Relaxed surfaces of LiSiCuZnS4 (I-4)

Miller indices refer to the conventional cell with roughly a = 5.4 Å, c = 10.4 Å. A slab's termination, or an adsorbate's site, needn't be the most stable one. Unless it was free, the lattice is the bulk crystal's, which may come from another functional.

A (100) slab with CO added as an adsorbate (1 C, 8 Cu, 8 Li, 1 O, 32 S, 8 Si and 8 Zn atoms), relaxed in r2SCAN with the first 32 atoms held:
66
Lattice="-10.8897 0 0 -5.4449 -10.0242 0 0 0 24.815" pbc="T T F"
S -14.736 -8.88 5.808
S -9.291 -8.88 5.808
S -6.921 -1.378 5.776
S -1.476 -1.378 5.776
Li -8.244 -3.083 6.767
Li -2.799 -3.083 6.767
Si -8.057 -0.08 6.954
Si -2.612 -0.08 6.954
Zn -10.504 -8.001 7.459
Zn -5.059 -8.001 7.459
Cu -11.165 -2.162 7.483
Cu -5.72 -2.162 7.483
S -9.292 -1.355 8.3
S -3.847 -1.355 8.3
S -12.347 -8.935 8.394
S -6.903 -8.935 8.394
S -9.563 -6.162 8.458
S -4.118 -6.162 8.458
S -12.122 -3.886 8.557
S -6.677 -3.886 8.557
Cu -13.661 -7.563 9.683
Cu -8.216 -7.563 9.683
Si -10.86 -5.113 9.779
Si -5.415 -5.113 9.779
Zn -8.147 -2.647 9.892
Zn -2.702 -2.647 9.892
Li -10.876 -0.206 9.851
Li -5.431 -0.206 9.851
S -12.136 -6.359 10.948
S -6.691 -6.359 10.948
S -9.689 -3.884 11.103
S -4.244 -3.884 11.103
S -14.818 -8.903 11.213
S -9.376 -8.895 11.21
S -6.92 -1.345 11.37
S -1.478 -1.347 11.368
Zn -10.928 -7.663 12.416
Zn -5.436 -7.631 12.438
Li -13.623 -5.23 12.472
Li -8.178 -5.216 12.455
Si -8.202 -0.108 12.541
Si -2.754 -0.095 12.531
Cu -10.848 -2.559 12.63
Cu -5.392 -2.546 12.635
S -6.937 -8.881 13.742
S -12.421 -8.864 13.75
S -12.173 -3.929 13.915
S -6.697 -3.936 13.914
S -9.492 -1.171 13.857
S -4.05 -1.137 13.859
S -9.774 -6.369 13.992
S -4.259 -6.357 14.035
Cu -7.9 -7.16 14.821
Zn -8.548 -3.015 14.854
Zn -3.118 -2.985 14.857
Cu -13.637 -7.584 15.321
Si -11.015 -5.106 15.334
Si -5.539 -5.105 15.352
Li -10.77 -8.111 15.506
Li -5.417 -8.108 15.518
S -6.695 -6.386 16.528
S -9.781 -3.893 16.492
S -4.328 -3.866 16.509
C -14.179 -8.804 16.595
S -12.098 -6.421 16.552
O -14.081 -9.539 17.459

A (100) slab with CO added as an adsorbate (1 C, 8 Cu, 8 Li, 1 O, 32 S, 8 Si and 8 Zn atoms), relaxed in r2SCAN with the first 32 atoms held:
66
Lattice="-10.8897 0 0 -5.4449 -10.0242 0 0 0 24.815" pbc="T T F"
S -14.736 -8.88 5.808
S -9.291 -8.88 5.808
S -6.921 -1.378 5.776
S -1.476 -1.378 5.776
Li -8.244 -3.083 6.767
Li -2.799 -3.083 6.767
Si -8.057 -0.08 6.954
Si -2.612 -0.08 6.954
Zn -10.504 -8.001 7.459
Zn -5.059 -8.001 7.459
Cu -11.165 -2.162 7.483
Cu -5.72 -2.162 7.483
S -9.292 -1.355 8.3
S -3.847 -1.355 8.3
S -12.347 -8.935 8.394
S -6.903 -8.935 8.394
S -9.563 -6.162 8.458
S -4.118 -6.162 8.458
S -12.122 -3.886 8.557
S -6.677 -3.886 8.557
Cu -13.661 -7.563 9.683
Cu -8.216 -7.563 9.683
Si -10.86 -5.113 9.779
Si -5.415 -5.113 9.779
Zn -8.147 -2.647 9.892
Zn -2.702 -2.647 9.892
Li -10.876 -0.206 9.851
Li -5.431 -0.206 9.851
S -12.136 -6.359 10.948
S -6.691 -6.359 10.948
S -9.689 -3.884 11.103
S -4.244 -3.884 11.103
S -14.816 -8.89 11.213
S -9.362 -8.903 11.217
S -6.924 -1.342 11.363
S -1.47 -1.348 11.368
Zn -10.907 -7.66 12.416
Zn -5.466 -7.653 12.429
Li -13.644 -5.214 12.462
Li -8.165 -5.202 12.462
Si -8.2 -0.098 12.531
Si -2.752 -0.11 12.544
Cu -10.851 -2.564 12.646
Cu -5.395 -2.538 12.611
S -12.378 -8.9 13.754
S -6.925 -8.907 13.766
S -12.161 -3.973 13.897
S -6.692 -3.907 13.926
S -9.496 -1.152 13.854
S -4.024 -1.187 13.857
S -9.736 -6.379 14.008
S -4.308 -6.362 14.016
Cu -13.325 -7.172 14.83
Cu -7.866 -7.176 14.844
Zn -8.54 -2.984 14.846
Zn -2.896 -2.841 15.075
Si -10.988 -5.108 15.329
Si -5.523 -5.066 15.357
Li -10.801 -8.109 15.517
Li -5.344 -8.054 15.548
C -1.649 -1.587 16.387
S -12.104 -6.404 16.532
S -6.671 -6.359 16.539
S -4.295 -3.862 16.524
S -9.796 -3.838 16.485
O -1.138 -0.781 16.981

A (100) slab (8 Cu, 8 Li, 32 S, 8 Si and 8 Zn atoms), relaxed in r2SCAN with the first 32 atoms held:
64
Lattice="-10.8897 0 0 -5.4449 -10.0242 0 0 0 24.815" pbc="T T F"
S -14.736 -8.88 5.808
S -9.291 -8.88 5.808
S -6.921 -1.378 5.776
S -1.476 -1.378 5.776
Li -8.244 -3.083 6.767
Li -2.799 -3.083 6.767
Si -8.057 -0.08 6.954
Si -2.612 -0.08 6.954
Zn -10.504 -8.001 7.459
Zn -5.059 -8.001 7.459
Cu -11.165 -2.162 7.483
Cu -5.72 -2.162 7.483
S -9.292 -1.355 8.3
S -3.847 -1.355 8.3
S -12.347 -8.935 8.394
S -6.903 -8.935 8.394
S -9.563 -6.162 8.458
S -4.118 -6.162 8.458
S -12.122 -3.886 8.557
S -6.677 -3.886 8.557
Cu -13.661 -7.563 9.683
Cu -8.216 -7.563 9.683
Si -10.86 -5.113 9.779
Si -5.415 -5.113 9.779
Zn -8.147 -2.647 9.892
Zn -2.702 -2.647 9.892
Li -10.876 -0.206 9.851
Li -5.431 -0.206 9.851
S -12.136 -6.359 10.948
S -6.691 -6.359 10.948
S -9.689 -3.884 11.103
S -4.244 -3.884 11.103
S -14.812 -8.898 11.211
S -9.371 -8.894 11.213
S -6.92 -1.349 11.367
S -1.478 -1.347 11.369
Zn -10.918 -7.662 12.426
Zn -5.464 -7.659 12.421
Li -13.622 -5.218 12.466
Li -8.183 -5.22 12.46
Si -8.197 -0.104 12.535
Si -2.756 -0.1 12.535
Cu -10.841 -2.55 12.634
Cu -5.397 -2.554 12.635
S -12.381 -8.903 13.76
S -6.936 -8.897 13.754
S -12.154 -3.921 13.923
S -6.71 -3.93 13.918
S -9.493 -1.151 13.858
S -4.053 -1.149 13.858
S -9.767 -6.367 14.012
S -4.318 -6.375 14.018
Cu -13.335 -7.183 14.839
Cu -7.892 -7.172 14.828
Zn -8.553 -2.992 14.853
Zn -3.113 -2.991 14.853
Si -10.999 -5.094 15.361
Si -5.556 -5.098 15.358
Li -5.377 -8.096 15.548
Li -10.807 -8.095 15.551
S -12.132 -6.392 16.542
S -6.697 -6.391 16.539
S -9.762 -3.873 16.506
S -4.326 -3.872 16.505

A (100) slab (8 Cu, 8 Li, 32 S, 8 Si and 8 Zn atoms), relaxed in HSE06+D4 with the first 32 atoms held:
64
Lattice="-10.8897 0 0 -5.4449 -10.0242 0 0 0 24.815" pbc="T T F"
S -14.736 -8.88 5.808
S -9.291 -8.88 5.808
S -6.921 -1.378 5.776
S -1.476 -1.378 5.776
Li -8.244 -3.083 6.767
Li -2.799 -3.083 6.767
Si -8.057 -0.08 6.954
Si -2.612 -0.08 6.954
Zn -10.504 -8.001 7.459
Zn -5.059 -8.001 7.459
Cu -11.165 -2.162 7.483
Cu -5.72 -2.162 7.483
S -9.292 -1.355 8.3
S -3.847 -1.355 8.3
S -12.347 -8.935 8.394
S -6.903 -8.935 8.394
S -9.563 -6.162 8.458
S -4.118 -6.162 8.458
S -12.122 -3.886 8.557
S -6.677 -3.886 8.557
Cu -13.661 -7.563 9.683
Cu -8.216 -7.563 9.683
Si -10.86 -5.113 9.779
Si -5.415 -5.113 9.779
Zn -8.147 -2.647 9.892
Zn -2.702 -2.647 9.892
Li -10.876 -0.206 9.851
Li -5.431 -0.206 9.851
S -12.136 -6.359 10.948
S -6.691 -6.359 10.948
S -9.689 -3.884 11.103
S -4.244 -3.884 11.103
S -14.821 -8.924 11.182
S -9.376 -8.924 11.182
S -6.921 -1.323 11.331
S -1.476 -1.323 11.331
Zn -10.909 -7.68 12.383
Zn -5.464 -7.68 12.383
Li -13.63 -5.222 12.417
Li -8.185 -5.222 12.417
Si -8.195 -0.099 12.502
Si -2.751 -0.099 12.502
Cu -10.847 -2.527 12.606
Cu -5.402 -2.527 12.606
S -12.373 -8.917 13.717
S -6.928 -8.917 13.717
S -9.482 -1.125 13.831
S -4.037 -1.125 13.831
S -9.774 -6.353 13.941
S -4.329 -6.353 13.941
S -12.164 -3.948 13.851
S -6.719 -3.948 13.851
Cu -13.345 -7.172 14.774
Cu -7.901 -7.172 14.774
Zn -8.536 -2.98 14.806
Zn -3.091 -2.98 14.806
Si -11 -5.093 15.283
Si -5.555 -5.093 15.283
Li -10.818 -8.064 15.472
Li -5.374 -8.064 15.472
S -9.774 -3.876 16.434
S -4.329 -3.876 16.434
S -12.116 -6.385 16.475
S -6.671 -6.385 16.475

A (100) slab with CO added as an adsorbate (1 C, 8 Cu, 8 Li, 1 O, 32 S, 8 Si and 8 Zn atoms), relaxed in HSE06+D4 with the first 32 atoms held:
66
Lattice="-10.8897 0 0 -5.4449 -10.0242 0 0 0 24.815" pbc="T T F"
S -14.736 -8.88 5.808
S -9.291 -8.88 5.808
S -6.921 -1.378 5.776
S -1.476 -1.378 5.776
Li -8.244 -3.083 6.767
Li -2.799 -3.083 6.767
Si -8.057 -0.08 6.954
Si -2.612 -0.08 6.954
Zn -10.504 -8.001 7.459
Zn -5.059 -8.001 7.459
Cu -11.165 -2.162 7.483
Cu -5.72 -2.162 7.483
S -9.292 -1.355 8.3
S -3.847 -1.355 8.3
S -12.347 -8.935 8.394
S -6.903 -8.935 8.394
S -9.563 -6.162 8.458
S -4.118 -6.162 8.458
S -12.122 -3.886 8.557
S -6.677 -3.886 8.557
Cu -13.661 -7.563 9.683
Cu -8.216 -7.563 9.683
Si -10.86 -5.113 9.779
Si -5.415 -5.113 9.779
Zn -8.147 -2.647 9.892
Zn -2.702 -2.647 9.892
Li -10.876 -0.206 9.851
Li -5.431 -0.206 9.851
S -12.136 -6.359 10.948
S -6.691 -6.359 10.948
S -9.689 -3.884 11.103
S -4.244 -3.884 11.103
S -14.826 -8.931 11.185
S -9.383 -8.923 11.181
S -6.92 -1.321 11.333
S -1.479 -1.322 11.331
Zn -10.925 -7.684 12.376
Zn -5.433 -7.649 12.397
Li -13.629 -5.238 12.425
Li -8.183 -5.22 12.407
Si -8.2 -0.106 12.508
Si -2.752 -0.094 12.498
Cu -10.857 -2.532 12.604
Cu -5.401 -2.519 12.608
S -12.415 -8.879 13.707
S -6.929 -8.899 13.699
S -12.187 -3.953 13.843
S -6.711 -3.959 13.844
S -9.481 -1.144 13.835
S -4.041 -1.11 13.837
S -9.78 -6.352 13.917
S -4.263 -6.343 13.962
Cu -7.908 -7.155 14.764
Zn -8.535 -3.006 14.803
Zn -3.101 -2.973 14.808
Cu -13.652 -7.564 15.245
Si -11.023 -5.11 15.253
Si -5.54 -5.104 15.271
Li -10.78 -8.074 15.42
Li -5.421 -8.069 15.427
S -9.801 -3.897 16.414
S -4.34 -3.869 16.434
C -14.185 -8.827 16.534
S -12.085 -6.422 16.478
S -6.668 -6.384 16.465
O -14.077 -9.584 17.363
